Relaxed crystal structures

PtHgCd2 (Fm-3m), relaxed in r2SCAN+rVV10:
{"group": "Fm-3m", "cell": {"a": 6.679}, "sites": [["Pt", "4a", 0, 0, 0], ["Hg", "4b", 0.5, 0.5, 0.5], ["Cd", "8c", 0.25, 0.25, 0.25]]}

Ta2HgC (P63/mmc), relaxed in r2SCAN+rVV10:
{"group": "P6_3/mmc", "cell": {"a": 3.148, "c": 14.206}, "sites": [["Ta", "4f", "1/3", "2/3", 0.0831], ["Hg", "2d", "1/3", "2/3", 0.75], ["C", "2a", 0, 0, 0]]}

MgHgTe2 (R-3m), relaxed in r2SCAN+rVV10:
{"group": "R-3m", "cell": {"a": 4.255, "c": 20.835}, "sites": [["Hg", "3a", 0, 0, 0], ["Mg", "3b", 0, 0, 0.5], ["Te", "6c", 0, 0, 0.2465]]}

Hg2HfSe2 (P-3m1), relaxed in r2SCAN+rVV10:
{"group": "P-3m1", "cell": {"a": 3.699, "c": 11.364}, "sites": [["Hf", "1a", 0, 0, 0], ["Se", "2d", "1/3", "2/3", 0.1398], ["Hg", "2d", "1/3", "2/3", 0.6075]]}

BaHg6In14Se14 (P-6), relaxed in r2SCAN+rVV10:
{"group": "P-6", "cell": {"a": 10.535, "c": 10.976}, "sites": [["Ba", "1a", 0, 0, 0], ["Hg", "3j", 0.2958, 0.8864, 0], ["Hg", "3j", 0.7171, 0.1668, 0], ["In", "2g", 0, 0, 0.3748], ["In", "6l", 0.2843, 0.8542, 0.3716], ["In", "6l", 0.7188, 0.1454, 0.3729], ["Se", "6l", 0.1884, 0.234, 0.2486], ["Se", "6l", 0.4783, 0.0933, 0.2551], ["Se", "2h", "1/3", "2/3", 0.2474]]}

PbHg26Cd6Se32 (P-43m), relaxed in r2SCAN+rVV10:
{"group": "P-43m", "cell": {"a": 12.385}, "sites": [["Pb", "1a", 0, 0, 0], ["Cd", "6f", 0.264, 0, 0], ["Hg", "6g", 0.2492, 0.5, 0.5], ["Hg", "12h", 0.2484, 0.5, 0], ["Hg", "4e", 0.2654, 0.2654, 0.2654], ["Hg", "4e", 0.7466, 0.7466, 0.7466], ["Se", "4e", 0.1327, 0.1327, 0.1327], ["Se", "4e", 0.6236, 0.6236, 0.6236], ["Se", "12i", 0.3765, 0.3765, 0.1224], ["Se", "12i", 0.1266, 0.1266, 0.6251]]}

Li4Hg29Mn2Se32 (Cmm2), relaxed in r2SCAN+rVV10:
{"group": "Cmm2", "cell": {"a": 17.39, "b": 17.398, "c": 12.322}, "sites": [["Li", "2a", 0, 0, -0.0001], ["Li", "2a", 0, 0, 0.2491], ["Li", "2a", 0, 0, 0.7505], ["Li", "2b", 0, 0.5, 0.2496], ["Mn", "4c", 0.25, 0.25, 0.4996], ["Hg", "2a", 0, 0, 0.5003], ["Hg", "2b", 0, 0.5, 0.9916], ["Hg", "2b", 0, 0.5, 0.5086], ["Hg", "4c", 0.25, 0.25, 0.002], ["Hg", "4d", 0.2466, 0, -0.0045], ["Hg", "4d", 0.2517, 0, 0.4977], ["Hg", "4e", 0, 0.2491, -0.002], ["Hg", "4e", 0, 0.2494, 0.5057], ["Hg", "8f", 0.1308, 0.1248, 0.2481], ["Hg", "8f", 0.1252, 0.1311, 0.7516], ["Hg", "8f", 0.3702, 0.1285, 0.2514], ["Hg", "8f", 0.3743, 0.1266, 0.7486], ["Se", "4d", 0.1199, 0, 0.1232], ["Se", "4d", 0.3749, 0, 0.1271], ["Se", "8f", 0.1244, 0.2492, 0.1243], ["Se", "4d", 0.1247, 0, 0.6284], ["Se", "4d", 0.3735, 0, 0.6269], ["Se", "8f", 0.1304, 0.2504, 0.6167], ["Se", "4e", 0, 0.1247, 0.3717], ["Se", "4e", 0, 0.3764, 0.3739], ["Se", "8f", 0.2491, 0.13, 0.3836], ["Se", "4e", 0, 0.1194, 0.8764], ["Se", "4e", 0, 0.3728, 0.8718], ["Se", "8f", 0.2503, 0.126, 0.8755]]}

Li4Hg16Cd13Mn2Se32 (Cmm2), relaxed in r2SCAN+rVV10:
{"group": "Cmm2", "cell": {"a": 17.338, "b": 17.339, "c": 12.294}, "sites": [["Li", "2a", 0, 0, -0.001], ["Li", "2a", 0, 0, 0.2435], ["Li", "2a", 0, 0, 0.7554], ["Li", "2b", 0, 0.5, 0.2493], ["Mn", "4c", 0.25, 0.25, 0.5006], ["Cd", "2a", 0, 0, 0.4999], ["Cd", "2b", 0, 0.5, 0.9884], ["Cd", "2b", 0, 0.5, 0.5102], ["Cd", "4c", 0.25, 0.25, -0.0012], ["Cd", "4d", 0.2486, 0, 1.0001], ["Cd", "4d", 0.2478, 0, 0.5032], ["Cd", "4e", 0, 0.2477, 0.9982], ["Cd", "4e", 0, 0.2487, 0.4965], ["Hg", "8f", 0.1328, 0.1252, 0.247], ["Hg", "8f", 0.1258, 0.1336, 0.7519], ["Hg", "8f", 0.3691, 0.1291, 0.2515], ["Hg", "8f", 0.3746, 0.1268, 0.7481], ["Se", "4d", 0.1208, 0, 0.1207], ["Se", "4d", 0.3769, 0, 0.1247], ["Se", "8f", 0.125, 0.2494, 0.1218], ["Se", "4d", 0.1224, 0, 0.6296], ["Se", "4d", 0.3728, 0, 0.6253], ["Se", "8f", 0.1282, 0.2509, 0.6138], ["Se", "4e", 0, 0.1229, 0.3702], ["Se", "4e", 0, 0.3779, 0.375], ["Se", "8f", 0.2492, 0.1285, 0.3861], ["Se", "4e", 0, 0.1202, 0.8777], ["Se", "4e", 0, 0.3719, 0.8735], ["Se", "8f", 0.2506, 0.1249, 0.8768]]}

Li4Hg16Zn13Mn2Se32 (Cmm2), relaxed in r2SCAN+rVV10:
{"group": "Cmm2", "cell": {"a": 16.738, "b": 16.732, "c": 12.002}, "sites": [["Li", "2a", 0, 0, -0.0004], ["Li", "2a", 0, 0, 0.2441], ["Li", "2a", 0, 0, 0.7558], ["Li", "2b", 0, 0.5, 0.25], ["Mn", "4c", 0.25, 0.25, 0.5025], ["Zn", "2a", 0, 0, 0.5006], ["Zn", "2b", 0, 0.5, 0.9946], ["Zn", "2b", 0, 0.5, 0.5061], ["Zn", "4c", 0.25, 0.25, -0.0018], ["Zn", "4d", 0.2498, 0, 0.0018], ["Zn", "4d", 0.249, 0, 0.5033], ["Zn", "4e", 0, 0.2497, 0.9964], ["Zn", "4e", 0, 0.2489, 0.4985], ["Hg", "8f", 0.1316, 0.1275, 0.2473], ["Hg", "8f", 0.1282, 0.1326, 0.7526], ["Hg", "8f", 0.3704, 0.1302, 0.2491], ["Hg", "8f", 0.3761, 0.1231, 0.7515], ["Se", "4d", 0.1263, 0, 0.1139], ["Se", "4d", 0.3773, 0, 0.1126], ["Se", "8f", 0.1249, 0.2492, 0.1076], ["Se", "4d", 0.123, 0, 0.6164], ["Se", "4d", 0.3741, 0, 0.6117], ["Se", "8f", 0.1218, 0.2524, 0.6108], ["Se", "4e", 0, 0.1232, 0.3842], ["Se", "4e", 0, 0.3767, 0.387], ["Se", "8f", 0.2497, 0.1226, 0.3915], ["Se", "4e", 0, 0.1258, 0.8853], ["Se", "4e", 0, 0.375, 0.8892], ["Se", "8f", 0.2514, 0.1244, 0.8902]]}

LiHg33Ga3Se36 (P31m), relaxed in r2SCAN+rVV10:
{"group": "P31m", "cell": {"a": 15.095, "c": 10.572}, "sites": [["Li", "1a", 0, 0, 0.503], ["Ga", "3c", 0.4963, 0, -0.0014], ["Hg", "1a", 0, 0, 0.9886], ["Hg", "2b", "1/3", "2/3", 0.007], ["Hg", "6d", 0.1736, 0.3398, -0.0052], ["Hg", "3c", 0.1707, 0, 0.3291], ["Hg", "3c", 0.67, 0, 0.3235], ["Hg", "6d", 0.4997, 0.1642, 0.3312], ["Hg", "3c", 0.3384, 0, 0.6694], ["Hg", "3c", 0.826, 0, 0.6684], ["Hg", "6d", 0.5035, 0.3414, 0.6631], ["Se", "1a", 0, 0, 0.2529], ["Se", "2b", "1/3", "2/3", 0.2558], ["Se", "3c", 0.501, 0, 0.2304], ["Se", "6d", 0.1663, 0.3352, 0.2473], ["Se", "3c", 0.1659, 0, 0.5858], ["Se", "3c", 0.6633, 0, 0.5761], ["Se", "6d", 0.4965, 0.1696, 0.5834], ["Se", "3c", 0.3424, 0, 0.9261], ["Se", "3c", 0.8302, 0, 0.919], ["Se", "6d", 0.5066, 0.3518, 0.9213]]}

Li4Hg29Mn2Se32 (Cm), relaxed in r2SCAN+rVV10:
{"group": "Cm", "cell": {"a": 17.36, "b": 17.372, "c": 12.288, "beta": 89.97}, "sites": [["Li", "2a", -0.0006, 0, 0.0007], ["Li", "2a", -0.0036, 0, 0.2535], ["Li", "2a", 0.0024, 0, 0.5011], ["Li", "2a", 0.0007, 0, 0.747], ["Mn", "4b", 0.2515, 0.2515, 0.4989], ["Hg", "2a", 0.3785, 0, 0.8743], ["Hg", "2a", 0.5119, 0, 0.0089], ["Hg", "2a", 0.5069, 0, 0.5068], ["Hg", "4b", 0.2611, 0.249, 0.0047], ["Hg", "2a", 0.243, 0, 0.012], ["Hg", "2a", 0.7546, 0, -0.0066], ["Hg", "2a", 0.249, 0, 0.4969], ["Hg", "2a", 0.7514, 0, 0.4976], ["Hg", "4b", 0.0098, 0.2455, -0.0048], ["Hg", "4b", 0.0055, 0.2504, 0.4933], ["Hg", "4b", 0.1216, 0.1276, 0.2553], ["Hg", "4b", 0.8703, 0.1263, 0.2499], ["Hg", "4b", 0.1216, 0.1269, 0.7469], ["Hg", "4b", 0.8715, 0.1229, 0.749], ["Hg", "4b", 0.3687, 0.1254, 0.257], ["Hg", "4b", 0.6227, 0.1292, 0.2521], ["Hg", "4b", 0.3695, 0.136, 0.738], ["Hg", "4b", 0.625, 0.1305, 0.7476], ["Se", "2a", 0.1173, 0, 0.1274], ["Se", "2a", 0.8797, 0, 0.1242], ["Se", "2a", 0.3746, 0, 0.136], ["Se", "2a", 0.6323, 0, 0.1307], ["Se", "4b", 0.131, 0.2485, 0.1251], ["Se", "4b", 0.8838, 0.2511, 0.1278], ["Se", "2a", 0.12, 0, 0.621], ["Se", "2a", 0.8818, 0, 0.6182], ["Se", "2a", 0.375, 0, 0.6171], ["Se", "2a", 0.6302, 0, 0.6304], ["Se", "4b", 0.1317, 0.2486, 0.6155], ["Se", "4b", 0.8731, 0.2447, 0.6128], ["Se", "4b", -0.0031, 0.1182, 0.3805], ["Se", "4b", -0.0011, 0.3767, 0.376], ["Se", "4b", 0.2461, 0.1313, 0.3838], ["Se", "4b", 0.7486, 0.1294, 0.3807], ["Se", "4b", -0.0024, 0.1173, 0.876], ["Se", "4b", 0.0021, 0.3688, 0.872], ["Se", "4b", 0.2445, 0.1284, 0.8752], ["Se", "4b", 0.7497, 0.1272, 0.8765]]}
